Relaxed crystal structures

YAuIn2 (I4/mmm), relaxed in r2SCAN:
{"group": "I4/mmm", "cell": {"a": 4.714, "c": 16.563}, "sites": [["Y", "4e", 0, 0, 0.134], ["Au", "4d", 0, 0.5, 0.25], ["In", "4c", 0, 0.5, 0], ["In", "4e", 0, 0, 0.3553]]}

YMg2In3 (P4/mmm), relaxed in r2SCAN:
{"group": "P4/mmm", "cell": {"a": 4.538, "c": 13.928}, "sites": [["In", "2f", 0, 0.5, 0], ["Y", "2g", 0, 0, 0.1618], ["In", "2h", 0.5, 0.5, 0.1838], ["Mg", "4i", 0, 0.5, 0.3429], ["In", "1b", 0, 0, 0.5], ["In", "1d", 0.5, 0.5, 0.5]]}

Y4CdIn3 (P4/mmm), relaxed in r2SCAN:
{"group": "P4/mmm", "cell": {"a": 3.705, "c": 15.354}, "sites": [["Y", "2g", 0, 0, 0.1222], ["Y", "2g", 0, 0, 0.3735], ["Cd", "1c", 0.5, 0.5, 0], ["In", "1d", 0.5, 0.5, 0.5], ["In", "2h", 0.5, 0.5, 0.2457]]}

YIn7 (P4/mmm), relaxed in r2SCAN:
{"group": "P4/mmm", "cell": {"a": 4.562, "c": 9.827}, "sites": [["Y", "1a", 0, 0, 0], ["In", "1b", 0, 0, 0.5], ["In", "1c", 0.5, 0.5, 0], ["In", "1d", 0.5, 0.5, 0.5], ["In", "4i", 0, 0.5, 0.2462]]}
